Relaxed structures: Fd-3m YPt2(110) on P2/c YTaO4(001)

2 cells of YPt2(110) on 3 of YTaO4(001), with [1-10] along [010]; the film is strained by +0.6% and +0.4% in the plane and −0.1% along its normal. The learned potential PET-MAD placed the film on the substrate, for up to three pairs of terminations. DFT then relaxed up to 6 Å on each side of the interface, with the rest of the substrate held and the rest of the film rigid, and the same atoms of each slab alone.

The interface (84 O, 40 Pt, 21 Ta and 41 Y atoms), relaxed in r2SCAN+rVV10:
186
Lattice="0 5.4317 0 -15.3247 0 0 0 0 46.08" pbc="T T F"
O -15.123 2.719 7.01
O -10.015 2.719 7.01
O -4.907 2.719 7.01
O -12.018 0.319 7.181
O -6.91 0.319 7.181
O -1.802 0.319 7.181
Ta -10.916 1.507 8.057
Ta -5.808 1.507 8.057
Ta -0.699 1.507 8.057
Y -13.495 4.14 8.1
Y -8.387 4.14 8.1
Y -3.278 4.14 8.1
O -14.704 0.375 8.809
O -9.596 0.375 8.809
O -4.487 0.375 8.809
O -12.231 2.471 9.149
O -7.123 2.471 9.149
O -2.015 2.471 9.149
O -14.879 2.992 9.62
O -9.77 2.992 9.62
O -4.662 2.992 9.62
O -12.284 5.033 9.874
O -7.175 5.033 9.874
O -2.067 5.033 9.874
Y -13.68 1.291 10.7
Y -8.571 1.291 10.7
Y -3.463 1.291 10.7
Ta -11.111 3.819 10.711
Ta -6.002 3.819 10.711
Ta -0.894 3.819 10.711
O -15.076 5.043 11.518
O -9.968 5.043 11.518
O -4.86 5.043 11.518
O -12.457 3.033 11.925
O -7.348 3.033 11.925
O -2.24 3.033 11.925
O -15.19 2.419 12.136
O -10.082 2.419 12.136
O -4.973 2.419 12.136
O -12.599 0.444 12.553
O -7.491 0.444 12.553
O -2.383 0.444 12.553
Ta -11.417 1.658 13.345
Ta -6.309 1.658 13.345
Ta -1.201 1.658 13.345
Y -13.971 4.16 13.345
Y -8.863 4.16 13.345
Y -3.755 4.16 13.345
O -10.236 0.444 14.138
O -5.127 0.444 14.138
O -0.019 0.444 14.138
O -12.748 2.378 14.62
O -7.64 2.378 14.62
O -2.532 2.378 14.62
O -10.387 3.053 14.7
O -5.279 3.053 14.7
O -0.17 3.053 14.7
O -12.9 4.988 15.182
O -7.791 4.988 15.182
O -2.683 4.988 15.182
Y -14.272 1.271 15.974
Y -9.164 1.271 15.974
Y -4.056 1.271 15.974
Ta -11.718 3.774 15.974
Ta -6.61 3.774 15.974
Ta -1.502 3.774 15.974
O -10.536 4.988 16.767
O -5.428 4.988 16.767
O -0.32 4.988 16.767
O -13.049 3.053 17.249
O -7.941 3.053 17.249
O -2.833 3.053 17.249
O -10.687 2.378 17.329
O -5.579 2.378 17.329
O -0.471 2.378 17.329
O -13.2 0.444 17.811
O -8.092 0.444 17.811
O -2.984 0.444 17.811
Ta -12.019 1.658 18.604
Ta -6.91 1.658 18.604
Ta -1.802 1.658 18.604
Y -14.573 4.16 18.604
Y -9.465 4.16 18.604
Y -4.356 4.16 18.604
O -10.837 0.444 19.396
O -5.729 0.444 19.396
O -0.621 0.444 19.396
O -8.259 2.381 19.849
O -3.136 2.409 19.821
O -13.345 2.381 19.886
O -5.885 3.032 19.967
O -10.986 3.06 19.979
O -0.757 3.062 19.99
O -3.292 5.011 20.426
O -13.525 4.98 20.503
O -8.4 4.993 20.453
Y -4.682 1.242 21.224
Ta -7.242 3.753 21.218
Ta -2.12 3.786 21.197
Y -14.828 1.298 21.256
Y -9.78 1.277 21.284
Ta -12.295 3.773 21.273
O -6.028 4.934 22.009
O -11.166 5.037 22.068
O -1.081 5.143 22.056
O -3.455 2.93 22.307
O -8.546 2.961 22.43
O -13.673 3.097 22.534
O -6.179 2.332 22.633
O -11.3 2.443 22.635
O -1.007 2.505 22.639
O -8.69 0.353 23.155
O -3.696 0.391 23.169
O -13.848 0.518 23.241
Ta -2.281 1.488 23.736
Y -4.895 3.984 23.729
Y -10.03 4.094 23.777
Y -15.237 4.29 23.823
Ta -7.46 1.583 23.935
Ta -12.761 1.866 24.056
O -6.354 0.223 24.689
O -1.267 0.354 24.726
O -8.927 2.408 24.92
O -2.988 2.747 24.912
O -11.628 0.647 25.06
O -11.616 3.352 25.15
Pt -14.395 2.46 25.879
Pt -6.234 2.841 26.017
Y -10.444 2.03 26.49
Y -12.678 4.719 26.593
Y -5.701 0.049 26.836
Y -3.407 2.68 27.078
Pt -0.678 1.114 27.539
Pt -0.749 3.903 27.556
Pt -8.172 1.041 27.738
Pt -8.182 3.806 27.678
Pt -2.964 5.344 28.135
Pt -10.398 5.057 28.273
Pt -13.902 2.524 28.497
Pt -6.1 2.471 28.616
Pt -11.974 1.176 29.828
Y -14.725 5.218 29.769
Y -9.297 2.497 29.913
Y -1.454 2.464 29.944
Pt -4.244 3.812 29.96
Pt -12.071 3.88 29.969
Y -7.15 5.165 30.001
Pt -4.337 1.083 30.069
Pt -2.277 5.184 31.119
Pt -13.917 2.434 31.191
Pt -6.238 2.518 31.235
Pt -10.068 5.222 31.178
Pt -8.152 1.122 32.569
Pt -0.49 1.122 32.569
Y -11.031 2.478 32.57
Y -3.369 2.478 32.57
Pt -8.155 3.836 32.567
Pt -0.492 3.836 32.567
Y -12.94 5.197 32.569
Y -5.277 5.197 32.569
Pt -13.872 2.483 33.848
Pt -6.21 2.483 33.848
Pt -10.008 5.197 33.987
Pt -2.346 5.197 33.987
Pt -11.982 1.113 35.194
Pt -4.319 1.113 35.194
Y -9.126 2.478 35.181
Y -1.464 2.478 35.181
Pt -11.969 3.834 35.196
Pt -4.307 3.834 35.196
Y -14.865 5.194 35.17
Y -7.203 5.194 35.17
Pt -13.905 2.482 36.48
Pt -6.243 2.482 36.48
Pt -10.408 5.199 36.929
Pt -2.745 5.199 36.929
Pt -8.219 1.109 37.607
Pt -0.556 1.109 37.607
Pt -8.22 3.852 37.608
Pt -0.558 3.852 37.608
Y -10.95 2.477 37.968
Y -3.287 2.477 37.968
Y -13.145 5.194 38.045
Y -5.482 5.194 38.045
Pt -13.485 2.477 39.03
Pt -5.822 2.477 39.03

The strained slab of Fd-3m YPt2(110) alone (40 Pt and 20 Y atoms), relaxed in r2SCAN+rVV10:
60
Lattice="0 5.4317 0 -15.3247 0 0 0 0 26.88" pbc="T T F"
Pt -13.444 2.462 6.96
Pt -5.783 2.474 6.959
Y -13.107 5.183 8.011
Y -5.444 5.186 8.009
Y -10.944 2.464 8.098
Y -3.285 2.472 8.099
Pt -8.202 1.096 8.434
Pt -0.523 1.098 8.439
Pt -8.188 3.842 8.436
Pt -0.545 3.842 8.431
Pt -10.386 5.179 9.114
Pt -2.725 5.194 9.112
Pt -13.859 2.496 9.509
Pt -6.196 2.454 9.508
Pt -12.032 1.007 10.829
Pt -4.258 1.149 10.849
Pt -11.871 3.727 10.848
Pt -4.32 3.87 10.834
Y -9.087 2.459 10.86
Y -1.43 2.468 10.859
Y -14.819 5.174 10.857
Y -7.151 5.185 10.857
Pt -13.876 2.476 12.128
Pt -6.216 2.467 12.128
Pt -9.984 5.203 12.064
Pt -2.319 5.176 12.064
Pt -8.119 1.11 13.483
Pt -0.457 1.11 13.483
Y -10.998 2.466 13.484
Y -3.336 2.466 13.484
Pt -8.122 3.824 13.48
Pt -0.459 3.824 13.48
Y -12.906 5.185 13.482
Y -5.244 5.185 13.482
Pt -13.839 2.472 14.761
Pt -6.177 2.472 14.761
Pt -9.975 5.185 14.901
Pt -2.313 5.185 14.901
Pt -11.948 1.102 16.107
Pt -4.286 1.102 16.107
Y -9.093 2.466 16.094
Y -1.431 2.466 16.094
Pt -11.936 3.822 16.109
Pt -4.273 3.822 16.109
Y -14.832 5.182 16.083
Y -7.169 5.182 16.083
Pt -13.872 2.47 17.393
Pt -6.209 2.47 17.393
Pt -10.374 5.187 17.843
Pt -2.712 5.187 17.843
Pt -8.185 1.098 18.52
Pt -0.523 1.098 18.52
Pt -8.187 3.84 18.522
Pt -0.525 3.84 18.522
Y -10.916 2.466 18.882
Y -3.254 2.466 18.882
Y -13.111 5.182 18.958
Y -5.449 5.182 18.958
Pt -13.451 2.466 19.943
Pt -5.789 2.466 19.943

The interface (84 O, 40 Pt, 21 Ta and 41 Y atoms), relaxed in r2SCAN+rVV10:
186
Lattice="0 5.4317 0 -15.3247 0 0 0 0 44.8" pbc="T T F"
O -15.123 2.719 6.604
O -10.015 2.719 6.604
O -4.907 2.719 6.604
O -12.018 0.319 6.775
O -6.91 0.319 6.775
O -1.802 0.319 6.775
Ta -10.916 1.507 7.652
Ta -5.808 1.507 7.652
Ta -0.699 1.507 7.652
Y -13.495 4.14 7.694
Y -8.387 4.14 7.694
Y -3.278 4.14 7.694
O -14.704 0.375 8.403
O -9.596 0.375 8.403
O -4.487 0.375 8.403
O -12.231 2.471 8.743
O -7.123 2.471 8.743
O -2.015 2.471 8.743
O -14.879 2.992 9.214
O -9.77 2.992 9.214
O -4.662 2.992 9.214
O -12.284 5.033 9.468
O -7.175 5.033 9.468
O -2.067 5.033 9.468
Y -13.68 1.291 10.294
Y -8.571 1.291 10.294
Y -3.463 1.291 10.294
Ta -11.111 3.819 10.305
Ta -6.002 3.819 10.305
Ta -0.894 3.819 10.305
O -15.076 5.043 11.112
O -9.968 5.043 11.112
O -4.86 5.043 11.112
O -12.457 3.033 11.519
O -7.348 3.033 11.519
O -2.24 3.033 11.519
O -15.19 2.419 11.73
O -10.082 2.419 11.73
O -4.973 2.419 11.73
O -12.599 0.444 12.147
O -7.491 0.444 12.147
O -2.383 0.444 12.147
Ta -11.417 1.658 12.939
Ta -6.309 1.658 12.939
Ta -1.201 1.658 12.939
Y -13.971 4.16 12.939
Y -8.863 4.16 12.939
Y -3.755 4.16 12.939
O -10.236 0.444 13.732
O -5.127 0.444 13.732
O -0.019 0.444 13.732
O -12.748 2.378 14.214
O -7.64 2.378 14.214
O -2.532 2.378 14.214
O -10.387 3.053 14.294
O -5.279 3.053 14.294
O -0.17 3.053 14.294
O -12.9 4.988 14.776
O -7.791 4.988 14.776
O -2.683 4.988 14.776
Y -14.272 1.271 15.569
Y -9.164 1.271 15.569
Y -4.056 1.271 15.569
Ta -11.718 3.774 15.569
Ta -6.61 3.774 15.569
Ta -1.502 3.774 15.569
O -10.536 4.988 16.361
O -5.428 4.988 16.361
O -0.32 4.988 16.361
O -13.049 3.053 16.843
O -7.941 3.053 16.843
O -2.833 3.053 16.843
O -10.687 2.378 16.923
O -5.579 2.378 16.923
O -0.471 2.378 16.923
O -13.2 0.444 17.405
O -8.092 0.444 17.405
O -2.984 0.444 17.405
Ta -12.019 1.658 18.198
Ta -6.91 1.658 18.198
Ta -1.802 1.658 18.198
Y -14.573 4.16 18.198
Y -9.465 4.16 18.198
Y -4.356 4.16 18.198
O -10.837 0.444 18.99
O -5.729 0.444 18.99
O -0.621 0.444 18.99
O -13.344 2.438 19.404
O -3.138 2.403 19.404
O -8.262 2.399 19.461
O -5.896 3.002 19.616
O -10.962 3.08 19.595
O -0.769 3.068 19.578
O -3.293 5.004 20.002
O -13.463 5.056 20.023
O -8.346 5.048 20.059
Y -14.849 1.328 20.748
Ta -2.151 3.776 20.782
Ta -12.245 3.878 20.813
Y -4.78 1.208 20.858
Y -9.656 1.32 20.947
Ta -7.281 3.75 20.896
O -1.043 5.109 21.624
O -6.026 4.891 21.695
O -11.177 5.126 21.732
O -3.429 2.82 21.872
O -13.657 3.048 21.898
O -8.698 3.183 22.032
O -0.955 2.487 22.241
O -11.248 2.5 22.267
O -6.286 2.288 22.376
O -3.614 0.198 22.621
O -13.936 0.501 22.693
O -8.549 0.556 22.941
Ta -2.213 1.301 23.198
Ta -12.639 1.709 23.314
Y -4.816 3.862 23.33
Y -15.14 4.16 23.351
Y -9.884 4.336 23.588
Ta -7.215 1.432 24.032
O -1.156 0.213 24.208
O -11.64 0.514 24.348
O -3.072 2.356 24.43
O -13.317 3.017 24.477
O -5.991 0.057 24.607
O -5.718 2.638 24.915
Pt -8.82 2.599 25.788
Y -4.173 1.532 26.206
Y -6.359 4.125 26.366
Pt -8.924 5.318 26.367
Y -11.48 1.119 26.452
Y -13.587 3.838 26.56
Pt -1.355 0.13 26.725
Pt -1.013 2.847 26.672
Pt -14.367 1.146 27.408
Pt -3.368 4.04 27.429
Pt -10.75 3.751 27.47
Pt -7.226 1.421 27.672
Pt -5.153 2.67 28.929
Pt -5.172 5.396 28.888
Y -2.302 1.349 29.014
Pt -12.727 2.632 29.023
Pt -12.607 5.359 29.011
Y -9.82 1.303 29.134
Y -8 4.013 29.108
Y -0.334 4.105 29.068
Pt -14.643 1.267 30.265
Pt -6.949 1.295 30.34
Pt -10.775 3.967 30.275
Pt -3.229 4.029 30.261
Y -11.789 1.277 31.643
Y -4.126 1.277 31.643
Pt -8.912 2.635 31.64
Pt -1.25 2.635 31.64
Y -13.697 3.996 31.641
Y -6.035 3.996 31.641
Pt -8.909 5.353 31.642
Pt -1.247 5.353 31.642
Pt -14.658 1.282 32.989
Pt -6.995 1.282 32.989
Pt -10.825 3.994 32.989
Pt -3.162 3.994 32.989
Y -9.885 1.28 34.331
Y -2.222 1.28 34.331
Pt -12.742 2.642 34.312
Pt -5.08 2.642 34.312
Y -7.938 3.995 34.333
Y -0.275 3.995 34.333
Pt -12.74 5.356 34.313
Pt -5.078 5.356 34.313
Pt -14.671 1.28 35.611
Pt -7.008 1.28 35.611
Pt -10.814 3.993 35.614
Pt -3.151 3.993 35.614
Pt -8.912 2.636 36.908
Pt -1.249 2.636 36.908
Pt -8.91 5.353 36.905
Pt -1.247 5.353 36.905
Y -11.649 1.277 37.269
Y -3.987 1.277 37.269
Y -13.84 3.993 37.271
Y -6.178 3.993 37.271
Pt -14.305 1.277 38.18
Pt -6.643 1.277 38.18
Pt -11.19 3.997 38.183
Pt -3.528 3.997 38.183

The strained slab of Fd-3m YPt2(110) alone (40 Pt and 20 Y atoms), relaxed in r2SCAN+rVV10:
60
Lattice="0 5.4317 0 -15.3247 0 0 0 0 25.6" pbc="T T F"
Y -11.64 1.394 6.944
Y -3.973 1.393 6.942
Y -13.837 4.109 6.946
Y -6.179 4.109 6.942
Pt -8.9 0.033 7.237
Pt -1.238 0.033 7.236
Pt -8.916 2.747 7.236
Pt -1.251 2.75 7.238
Pt -14.388 1.399 7.859
Pt -6.725 1.409 7.862
Pt -11.089 4.116 7.858
Pt -3.428 4.123 7.861
Pt -12.762 0.009 9.509
Pt -4.977 2.635 9.508
Pt -12.713 2.724 9.509
Pt -5.174 5.351 9.506
Y -9.839 1.383 9.609
Y -2.172 1.378 9.61
Y -7.981 4.093 9.608
Y -0.313 4.099 9.609
Pt -14.671 1.397 10.766
Pt -7.006 1.409 10.765
Pt -10.804 4.113 10.767
Pt -3.144 4.127 10.765
Pt -8.905 0.033 12.147
Pt -1.243 0.033 12.147
Y -11.784 1.389 12.148
Y -4.122 1.389 12.148
Pt -8.908 2.748 12.144
Pt -1.246 2.748 12.144
Y -13.693 4.109 12.146
Y -6.03 4.109 12.146
Pt -14.653 1.394 13.493
Pt -6.991 1.394 13.493
Pt -10.82 4.106 13.494
Pt -3.158 4.106 13.494
Pt -12.736 0.037 14.818
Pt -5.074 0.037 14.818
Y -9.881 1.392 14.835
Y -2.218 1.392 14.835
Pt -12.738 2.754 14.817
Pt -5.075 2.754 14.817
Y -7.934 4.107 14.838
Y -0.271 4.107 14.838
Pt -14.667 1.393 16.115
Pt -7.004 1.393 16.115
Pt -10.809 4.105 16.118
Pt -3.147 4.105 16.118
Pt -8.905 0.034 17.41
Pt -1.243 0.034 17.41
Pt -8.907 2.749 17.413
Pt -1.245 2.749 17.413
Y -11.645 1.389 17.773
Y -3.983 1.389 17.773
Y -13.836 4.105 17.776
Y -6.174 4.105 17.776
Pt -14.301 1.389 18.684
Pt -6.639 1.389 18.684
Pt -11.186 4.109 18.688
Pt -3.524 4.109 18.688

The interface (84 O, 40 Pt, 21 Ta and 41 Y atoms), relaxed in r2SCAN+rVV10:
186
Lattice="0 5.4317 0 -15.3247 0 0 0 0 44.8" pbc="T T F"
O -15.123 2.719 6.807
O -10.015 2.719 6.807
O -4.907 2.719 6.807
O -12.018 0.319 6.978
O -6.91 0.319 6.978
O -1.802 0.319 6.978
Ta -10.916 1.507 7.854
Ta -5.808 1.507 7.854
Ta -0.699 1.507 7.854
Y -13.495 4.14 7.896
Y -8.387 4.14 7.896
Y -3.278 4.14 7.896
O -14.704 0.375 8.605
O -9.596 0.375 8.605
O -4.487 0.375 8.605
O -12.231 2.471 8.946
O -7.123 2.471 8.946
O -2.015 2.471 8.946
O -14.879 2.992 9.416
O -9.77 2.992 9.416
O -4.662 2.992 9.416
O -12.284 5.033 9.671
O -7.175 5.033 9.671
O -2.067 5.033 9.671
Y -13.68 1.291 10.497
Y -8.571 1.291 10.497
Y -3.463 1.291 10.497
Ta -11.111 3.819 10.508
Ta -6.002 3.819 10.508
Ta -0.894 3.819 10.508
O -15.076 5.043 11.315
O -9.968 5.043 11.315
O -4.86 5.043 11.315
O -12.457 3.033 11.722
O -7.348 3.033 11.722
O -2.24 3.033 11.722
O -15.19 2.419 11.933
O -10.082 2.419 11.933
O -4.973 2.419 11.933
O -12.599 0.444 12.349
O -7.491 0.444 12.349
O -2.383 0.444 12.349
Ta -11.417 1.658 13.142
Ta -6.309 1.658 13.142
Ta -1.201 1.658 13.142
Y -13.971 4.16 13.142
Y -8.863 4.16 13.142
Y -3.755 4.16 13.142
O -10.236 0.444 13.934
O -5.127 0.444 13.934
O -0.019 0.444 13.934
O -12.748 2.378 14.417
O -7.64 2.378 14.417
O -2.532 2.378 14.417
O -10.387 3.053 14.496
O -5.279 3.053 14.496
O -0.17 3.053 14.496
O -12.9 4.988 14.978
O -7.791 4.988 14.978
O -2.683 4.988 14.978
Y -14.272 1.271 15.771
Y -9.164 1.271 15.771
Y -4.056 1.271 15.771
Ta -11.718 3.774 15.771
Ta -6.61 3.774 15.771
Ta -1.502 3.774 15.771
O -10.536 4.988 16.564
O -5.428 4.988 16.564
O -0.32 4.988 16.564
O -13.049 3.053 17.046
O -7.941 3.053 17.046
O -2.833 3.053 17.046
O -10.687 2.378 17.125
O -5.579 2.378 17.125
O -0.471 2.378 17.125
O -13.2 0.444 17.607
O -8.092 0.444 17.607
O -2.984 0.444 17.607
Ta -12.019 1.658 18.4
Ta -6.91 1.658 18.4
Ta -1.802 1.658 18.4
Y -14.573 4.16 18.4
Y -9.465 4.16 18.4
Y -4.356 4.16 18.4
O -10.837 0.444 19.193
O -5.729 0.444 19.193
O -0.621 0.444 19.193
O -8.241 2.409 19.613
O -3.139 2.408 19.627
O -13.354 2.364 19.694
O -10.996 3.047 19.73
O -0.761 3.044 19.81
O -5.864 3.054 19.799
O -8.361 5.023 20.223
O -3.279 5.015 20.234
O -13.541 4.966 20.318
Y -9.776 1.266 21.028
Y -4.667 1.294 21.003
Ta -7.216 3.802 21.019
Ta -2.108 3.798 21.021
Y -14.842 1.285 21.105
Ta -12.309 3.741 21.052
O -11.083 4.942 21.752
O -6.116 5.057 21.912
O -0.996 5.066 21.859
O -8.53 2.935 22.117
O -3.457 2.986 22.161
O -11.301 2.359 22.345
O -13.624 3.079 22.403
O -6.086 2.438 22.498
O -1.026 2.475 22.539
O -3.697 0.455 22.884
O -8.735 0.401 22.961
O -13.91 0.54 23.073
Ta -7.392 1.529 23.617
Ta -2.413 1.594 23.619
Y -10.004 4.026 23.555
Y -4.868 4.148 23.659
Y -15.143 4.262 23.66
Ta -12.572 1.737 23.837
O -11.547 0.209 24.309
O -1.306 0.36 24.476
O -6.343 0.293 24.627
O -8.247 2.763 24.67
O -3.07 2.971 24.731
O -11.252 2.836 24.89
Pt -14.102 2.639 25.941
Pt -2.777 0.154 26.138
Pt -6.417 3.005 26.106
Pt -10.654 0.145 26.188
Y -5.79 0.244 26.764
Y -3.535 2.889 26.881
Y -11.226 2.851 26.999
Y -13.369 0.073 27.304
Pt -0.724 4.176 27.492
Pt -0.769 1.445 27.571
Pt -8.536 1.484 27.567
Pt -8.484 4.205 27.57
Pt -14.086 2.802 28.638
Pt -2.799 0.037 28.725
Pt -10.455 0.07 28.748
Pt -6.506 2.792 28.735
Y -7.423 0.102 29.945
Y -9.478 2.809 30.038
Y -1.862 2.796 29.96
Y -15.215 0.082 30.085
Pt -12.303 1.46 30.099
Pt -4.629 1.451 30.091
Pt -12.347 4.192 30.108
Pt -4.663 4.165 30.104
Pt -10.394 0.077 31.382
Pt -2.732 0.077 31.382
Pt -14.223 2.789 31.382
Pt -6.561 2.789 31.382
Y -13.264 0.075 32.729
Y -5.602 0.075 32.729
Pt -8.477 1.432 32.73
Pt -0.814 1.432 32.73
Y -11.356 2.788 32.731
Y -3.694 2.788 32.731
Pt -8.479 4.146 32.728
Pt -0.817 4.146 32.728
Pt -10.382 0.076 34.094
Pt -2.72 0.076 34.094
Pt -14.234 2.794 34.091
Pt -6.572 2.794 34.091
Y -15.204 0.072 35.26
Y -7.542 0.072 35.26
Y -9.413 2.788 35.258
Y -1.751 2.788 35.258
Pt -12.319 1.422 35.357
Pt -4.657 1.422 35.357
Pt -12.301 4.138 35.359
Pt -4.638 4.138 35.359
Pt -10.674 0.079 37.038
Pt -3.012 0.079 37.038
Pt -13.955 2.792 37.029
Pt -6.293 2.792 37.029
Pt -8.48 1.433 37.63
Pt -0.818 1.433 37.63
Pt -8.482 4.149 37.631
Pt -0.82 4.149 37.631
Y -13.406 0.074 37.951
Y -5.744 0.074 37.951
Y -11.219 2.793 37.95
Y -3.557 2.793 37.95

The strained slab of Fd-3m YPt2(110) alone (40 Pt and 20 Y atoms), relaxed in r2SCAN+rVV10:
60
Lattice="0 5.4317 0 -15.3247 0 0 0 0 25.6" pbc="T T F"
Pt -10.727 0.071 6.921
Pt -3.066 0.07 6.921
Pt -13.824 2.787 6.92
Pt -6.162 2.787 6.92
Y -13.358 0.071 7.913
Y -5.697 0.071 7.913
Y -11.194 2.786 7.915
Y -3.532 2.786 7.918
Pt -8.437 1.432 8.169
Pt -0.77 1.429 8.168
Pt -8.451 4.148 8.167
Pt -0.793 4.145 8.169
Pt -10.318 0.083 9.477
Pt -2.656 0.089 9.477
Pt -14.232 2.804 9.477
Pt -6.57 2.803 9.477
Y -15.124 0.081 10.763
Y -7.462 0.077 10.763
Pt -12.276 1.441 10.756
Pt -4.632 1.415 10.758
Y -9.426 2.796 10.764
Y -1.762 2.795 10.765
Pt -4.593 4.131 10.759
Pt -12.274 4.157 10.761
Pt -10.36 0.086 12.109
Pt -2.697 0.086 12.109
Pt -14.189 2.798 12.109
Pt -6.527 2.798 12.109
Y -13.23 0.085 13.456
Y -5.568 0.085 13.456
Pt -8.443 1.441 13.457
Pt -0.78 1.441 13.457
Y -11.322 2.797 13.458
Y -3.659 2.797 13.458
Pt -8.445 4.155 13.454
Pt -0.783 4.155 13.454
Pt -10.348 0.085 14.821
Pt -2.686 0.085 14.821
Pt -14.2 2.803 14.818
Pt -6.537 2.803 14.818
Y -15.17 0.081 15.987
Y -7.508 0.081 15.987
Y -9.379 2.797 15.985
Y -1.717 2.797 15.985
Pt -12.285 1.431 16.084
Pt -4.623 1.431 16.084
Pt -12.267 4.147 16.086
Pt -4.604 4.147 16.086
Pt -10.64 0.088 17.765
Pt -2.978 0.088 17.765
Pt -13.921 2.801 17.756
Pt -6.259 2.801 17.756
Pt -8.446 1.443 18.357
Pt -0.784 1.443 18.357
Pt -8.448 4.158 18.358
Pt -0.785 4.158 18.358
Y -13.372 0.084 18.678
Y -5.71 0.084 18.678
Y -11.185 2.802 18.677
Y -3.522 2.802 18.677
